Relaxed point defects in Mg3Zn7Li10N10 (C222)

Each is one defect in a periodic cell, named by the atoms that it adds and removes. Nearby atoms may have rearranged, and its site needn't be the most stable one. Unless it was free, the lattice is the bulk crystal's, which may come from another functional.

One N vacancy (Li40Mg12N39Zn28, charge +2, atomic moments summing to 0.4 μB), relaxed in HSE06:
119
Lattice="0 9.7812 0 0 4.8906 -9.7752 -12.2251 2.4453 4.8876" pbc="T T T"
N -1.201 8.545 -8.564
N -1.206 13.471 -8.55
Li -0.069 4.842 -7.274
Zn -2.487 4.891 -7.333
Zn -4.934 7.335 -7.333
Li -2.542 7.325 -7.349
Li -4.894 9.777 -7.334
Zn -2.459 9.791 -7.322
Zn -4.894 12.224 -7.331
Li -2.455 12.227 -7.33
Zn -0.003 12.23 -7.336
Li -4.912 14.668 -7.334
Zn -0.171 7.48 -7.185
N -6.124 6.113 -6.101
N -1.198 6.103 -6.117
N -8.57 8.551 -6.094
N -3.661 8.558 -6.11
N -6.109 10.997 -6.099
N -1.204 11.003 -6.12
N -8.561 13.448 -6.09
N -3.667 13.456 -6.104
Zn -9.646 9.924 -5.057
Li -9.709 7.287 -4.955
Mg -4.905 4.894 -4.89
Li -2.453 4.891 -4.882
Mg -7.292 7.343 -4.886
Li -4.819 7.337 -4.89
Zn -2.43 7.351 -4.883
Li -7.306 9.77 -4.873
Mg -4.873 9.784 -4.892
Li -2.438 9.793 -4.882
Mg -12.218 12.223 -4.886
Mg -7.307 12.228 -4.896
Li -4.825 12.23 -4.888
Zn -2.425 12.233 -4.891
Li -0.002 12.224 -4.902
Li -9.773 12.294 -4.862
Li -12.22 14.621 -4.859
Zn -9.798 14.675 -4.895
Li -7.389 14.671 -4.888
N -1.202 3.677 -3.675
N -8.564 6.136 -3.679
N -3.65 6.11 -3.68
N -6.09 8.561 -3.677
N -1.195 8.566 -3.669
N -8.569 10.983 -3.685
N -3.652 11.002 -3.673
N -11.006 13.442 -3.673
N -6.116 13.451 -3.675
Li -2.454 2.449 -2.452
Zn -0.005 2.44 -2.482
Li -7.239 7.342 -2.457
Zn -9.777 12.209 -2.45
Li -12.219 12.293 -2.469
Li -9.782 14.592 -2.478
Zn -7.309 4.88 -2.435
Li -4.882 4.89 -2.445
Zn -2.444 4.889 -2.442
Li -0.001 4.891 -2.439
Zn -4.851 7.335 -2.444
Li -2.43 7.331 -2.445
Zn -0.001 7.333 -2.413
Li -9.73 9.8 -2.405
Zn -7.297 9.773 -2.446
Li -4.876 9.785 -2.448
Zn -2.447 9.776 -2.447
Li -7.325 12.224 -2.447
Zn -4.891 12.226 -2.448
Zn -9.616 7.169 -2.294
N -1.203 1.229 -1.216
N -3.666 3.671 -1.214
N -11.009 6.139 -1.238
N -6.106 6.114 -1.222
N -1.202 6.105 -1.204
N -8.57 8.544 -1.228
N -3.659 8.568 -1.209
N -11.012 10.98 -1.243
N -6.124 10.999 -1.223
N -8.563 13.433 -1.233
Li -0.065 2.496 -0.071
Mg -0.118 9.674 -0.117
Li -4.849 2.443 -0.003
Zn -2.463 2.44 -0.007
Zn -9.786 4.885 -0.034
Li -7.389 4.879 0.005
Mg -4.906 4.89 -0.002
Li -2.456 4.891 0
Mg -12.215 7.342 0.02
Mg -7.311 7.323 -0.001
Li -4.831 7.335 0.002
Zn -2.435 7.329 -0.005
Zn -9.804 9.775 0.023
Li -7.404 9.777 0.005
Mg -4.933 9.777 -0.004
Li -2.519 9.79 0.013
Mg -12.224 12.226 -0.027
Li -9.765 12.226 -0.014
Mg -7.321 12.221 -0.007
Li -9.775 7.346 0.082
Li -12.215 9.769 0.086
N -3.69 1.217 1.21
N -6.128 3.67 1.211
N -8.565 6.116 1.211
N -3.661 6.107 1.212
N -11.005 8.553 1.243
N -6.126 8.554 1.212
N -8.568 11.006 1.205
N -11.006 13.443 1.184
Li -7.35 2.444 2.437
Li -9.791 4.878 2.353
Zn -7.322 4.905 2.437
Li -7.326 7.343 2.438
Li -9.77 9.781 2.448
Zn -7.333 9.781 2.444
Li -12.214 12.239 2.377
Zn -9.785 12.227 2.407
Zn -9.764 7.341 2.469
N -11.012 6.098 3.679
N -10.998 11.03 3.68

One N vacancy (Li40Mg12N39Zn28, charge +1), loosely relaxed in HSE06:
119
Lattice="0 9.7812 0 0 4.8906 -9.7752 -12.2251 2.4453 4.8876" pbc="T T T"
Li -0.001 12.22 -9.772
N -1.203 8.555 -8.562
N -1.204 13.468 -8.557
Li -0.068 4.827 -7.261
Zn -2.474 4.892 -7.337
Zn -4.91 7.337 -7.331
Li -2.476 7.334 -7.337
Zn -0.047 7.376 -7.295
Li -4.893 9.781 -7.332
Zn -2.452 9.786 -7.328
Li 0.001 9.795 -7.337
Zn -4.895 12.225 -7.333
Li -2.448 12.228 -7.331
Zn -0.001 12.214 -7.341
Li -4.907 14.671 -7.333
N -6.117 6.113 -6.099
N -1.2 6.107 -6.115
N -8.566 8.55 -6.096
N -3.663 8.561 -6.107
N -6.112 11 -6.098
N -1.207 10.998 -6.113
N -8.558 13.442 -6.099
N -3.668 13.455 -6.106
Li -9.696 7.269 -4.96
Mg -4.903 4.892 -4.891
Li -2.451 4.889 -4.89
Mg -7.294 7.342 -4.887
Li -4.814 7.336 -4.889
Zn -2.425 7.342 -4.886
Zn -9.762 9.811 -4.928
Li -7.375 9.778 -4.887
Mg -4.892 9.783 -4.892
Li -2.45 9.785 -4.886
Mg -0.001 9.78 -4.898
Mg -12.218 12.24 -4.885
Li -9.768 12.235 -4.884
Mg -7.312 12.228 -4.894
Li -4.822 12.228 -4.891
Zn -2.425 12.227 -4.889
Li -0.001 12.227 -4.905
Zn -9.799 14.656 -4.889
Li -7.398 14.672 -4.892
N -1.206 3.677 -3.675
N -8.56 6.132 -3.675
N -3.66 6.107 -3.677
N -6.101 8.561 -3.68
N -1.204 8.565 -3.673
N -8.562 10.997 -3.681
N -3.661 11 -3.673
N -11.006 13.443 -3.671
N -6.114 13.45 -3.681
Zn -0.001 2.439 -2.475
Li 0.001 9.78 -2.465
Zn -9.777 12.228 -2.451
Li -9.775 14.65 -2.453
Li -2.449 2.447 -2.447
Zn -7.318 4.885 -2.441
Li -4.887 4.89 -2.446
Zn -2.445 4.89 -2.445
Li 0.001 4.887 -2.434
Zn -9.728 7.286 -2.401
Li -7.299 7.337 -2.448
Zn -4.88 7.335 -2.444
Li -2.442 7.333 -2.445
Zn -0.004 7.334 -2.436
Li -9.72 9.825 -2.392
Zn -7.305 9.777 -2.448
Li -4.881 9.782 -2.447
Zn -2.445 9.777 -2.447
Li -7.327 12.225 -2.445
Zn -4.894 12.226 -2.447
N -1.205 1.222 -1.215
N -3.668 3.672 -1.216
N -11.007 6.131 -1.23
N -6.11 6.113 -1.215
N -1.208 6.106 -1.213
N -8.563 8.545 -1.224
N -3.663 8.565 -1.214
N -11.012 10.995 -1.231
N -6.116 11 -1.214
N -8.558 13.439 -1.224
Li -0.071 2.517 -0.077
Li -4.839 2.445 -0.001
Zn -2.454 2.44 -0.002
Zn -9.789 4.886 -0.01
Li -7.395 4.886 0.001
Mg -4.903 4.89 -0.002
Li -2.455 4.89 -0.004
Mg -12.216 7.343 0.019
Li -9.768 7.336 0.025
Mg -7.313 7.33 -0.002
Li -4.825 7.335 0
Zn -2.429 7.333 -0.004
Mg -0.039 9.748 -0.043
Li -12.223 9.778 0.024
Zn -9.801 9.775 0.019
Li -7.401 9.781 -0.002
Mg -4.912 9.778 -0.004
Li -2.472 9.781 0
Li -9.767 12.224 -0.013
Mg -7.318 12.225 -0.004
N -3.678 1.217 1.213
N -6.119 3.67 1.208
N -8.558 6.118 1.212
N -3.664 6.107 1.213
N -11.006 8.554 1.23
N -6.118 8.558 1.207
N -8.559 11.01 1.208
N -11.008 13.442 1.2
Li -7.338 2.444 2.441
Li -9.779 4.889 2.419
Zn -7.325 4.897 2.44
Li -7.327 7.338 2.44
Zn -7.331 9.78 2.441
Zn -9.785 12.229 2.414
Zn -9.771 7.338 2.45
Li -9.774 9.783 2.45
N -11.01 6.106 3.678
N -11.004 11.02 3.677
